Relaxed surfaces of TiMoS3 (P21/m)

Miller indices refer to the conventional cell with roughly a = 6.2 Å, b = 3.3 Å, c = 8.7 Å, beta = 105.2°. A slab's termination, or an adsorbate's site, needn't be the most stable one. Unless it was free, the lattice is the bulk crystal's, which may come from another functional.

A (001) slab (2 Mo, 6 S and 2 Ti atoms), relaxed in RPBE with the first 6 atoms held:
10
Lattice="3.3068 0 0 0 6.2267 0 0 0 21.5098" pbc="T T F"
S 2.48 1.685 6.084
S 0.827 4.845 6.217
Ti 0.827 2.74 7.487
Ti 2.48 5.992 7.585
S 2.48 3.802 9.039
S 0.827 0.795 9.071
Mo 0.827 2.731 10.783
S 2.48 1.374 11.857
S 0.827 4.844 11.95
Mo 2.48 3.444 12.805

A (001) slab (2 Mo, 6 S and 2 Ti atoms), relaxed in RPBE with the first 4 atoms held:
10
Lattice="3.3068 0 0 0 6.2267 0 0 0 21.5098" pbc="T T F"
Mo 2.48 3.402 6.195
S 0.827 4.808 7.038
S 2.48 1.339 7.159
Mo 0.827 2.703 8.222
S 2.48 3.803 9.925
S 0.827 0.804 9.99
Ti 0.827 2.759 11.519
Ti 2.48 6.006 11.456
S 0.827 4.847 12.807
S 2.48 1.709 12.934

A (001) slab with C added as an adsorbate (1 C, 4 Mo, 12 S and 4 Ti atoms), relaxed in RPBE with the first 12 atoms held:
21
Lattice="-6.6136 0 0 -3.3068 -6.2267 0 0 0 21.5098" pbc="T T F"
S -7.44 -4.541 6.084
S -4.134 -4.541 6.084
S -5.787 -1.382 6.217
S -2.48 -1.382 6.217
Ti -5.787 -3.487 7.487
Ti -2.48 -3.487 7.487
Ti -4.134 -0.235 7.585
Ti -0.827 -0.235 7.585
S -7.44 -2.424 9.039
S -4.134 -2.424 9.039
S -9.094 -5.432 9.071
S -5.787 -5.432 9.071
Mo -2.48 -3.548 10.701
Mo -5.787 -3.5 10.785
S -2.48 -1.406 11.714
S -7.455 -4.862 11.871
S -4.119 -4.862 11.871
S -5.787 -1.468 12.376
Mo -7.685 -2.815 12.906
Mo -3.888 -2.815 12.906
C -2.48 -3.126 14.177

A (001) slab with C added as an adsorbate (1 C, 4 Mo, 12 S and 4 Ti atoms), relaxed in RPBE with the first 12 atoms held:
21
Lattice="-6.6136 0 0 -3.3068 -6.2267 0 0 0 21.5098" pbc="T T F"
S -7.44 -4.541 6.084
S -4.134 -4.541 6.084
S -5.787 -1.382 6.217
S -2.48 -1.382 6.217
Ti -5.787 -3.487 7.487
Ti -2.48 -3.487 7.487
Ti -4.134 -0.235 7.585
Ti -0.827 -0.235 7.585
S -7.44 -2.424 9.039
S -4.134 -2.424 9.039
S -9.094 -5.432 9.071
S -5.787 -5.432 9.071
Mo -5.615 -3.454 10.726
Mo -2.632 -3.516 10.667
S -7.435 -4.757 11.744
S -2.528 -1.362 11.661
S -4.116 -4.841 11.982
S -5.766 -1.423 12.342
Mo -7.68 -2.744 12.816
Mo -3.875 -2.756 12.948
C -2.4 -3.027 14.155

A (001) slab with O added as an adsorbate (4 Mo, 1 O, 12 S and 4 Ti atoms), relaxed in RPBE with the first 12 atoms held:
21
Lattice="-6.6136 0 0 -3.3068 -6.2267 0 0 0 21.5098" pbc="T T F"
S -7.44 -4.541 6.084
S -4.134 -4.541 6.084
S -5.787 -1.382 6.217
S -2.48 -1.382 6.217
Ti -5.787 -3.487 7.487
Ti -2.48 -3.487 7.487
Ti -4.134 -0.235 7.585
Ti -0.827 -0.235 7.585
S -7.44 -2.424 9.039
S -4.134 -2.424 9.039
S -9.094 -5.432 9.071
S -5.787 -5.432 9.071
Mo -2.48 -3.521 10.66
Mo -5.787 -3.478 10.787
S -2.48 -1.36 11.623
S -7.459 -4.826 11.872
S -4.115 -4.826 11.872
S -5.787 -1.521 12.338
Mo -7.778 -2.803 12.909
Mo -3.796 -2.803 12.909
O -2.48 -3.196 14.309

A (001) slab with O added as an adsorbate (4 Mo, 1 O, 12 S and 4 Ti atoms), relaxed in RPBE with the first 12 atoms held:
21
Lattice="-6.6136 0 0 -3.3068 -6.2267 0 0 0 21.5098" pbc="T T F"
S -7.44 -4.541 6.084
S -4.134 -4.541 6.084
S -5.787 -1.382 6.217
S -2.48 -1.382 6.217
Ti -5.787 -3.487 7.487
Ti -2.48 -3.487 7.487
Ti -4.134 -0.235 7.585
Ti -0.827 -0.235 7.585
S -7.44 -2.424 9.039
S -4.134 -2.424 9.039
S -9.094 -5.432 9.071
S -5.787 -5.432 9.071
Mo -5.705 -3.518 10.796
Mo -2.567 -3.519 10.796
S -7.442 -4.845 11.791
S -4.136 -4.908 11.919
S -5.814 -1.389 11.97
S -2.46 -1.389 11.967
Mo -4.137 -2.798 12.778
Mo -7.445 -2.824 12.921
O -7.456 -3.041 14.633

A (001) slab (4 Mo, 12 S and 4 Ti atoms), relaxed in RPBE with the first 12 atoms held:
20
Lattice="-6.6136 0 0 -3.3068 -6.2267 0 0 0 21.5098" pbc="T T F"
S -7.44 -4.541 6.084
S -4.134 -4.541 6.084
S -5.787 -1.382 6.217
S -2.48 -1.382 6.217
Ti -5.787 -3.487 7.487
Ti -2.48 -3.487 7.487
Ti -4.134 -0.235 7.585
Ti -0.827 -0.235 7.585
S -7.44 -2.424 9.039
S -4.134 -2.424 9.039
S -9.094 -5.432 9.071
S -5.787 -5.432 9.071
Mo -5.787 -3.493 10.782
Mo -2.48 -3.497 10.774
S -7.442 -4.852 11.854
S -4.132 -4.852 11.854
S -2.48 -1.386 11.939
S -5.787 -1.389 11.964
Mo -7.451 -2.787 12.809
Mo -4.123 -2.787 12.809
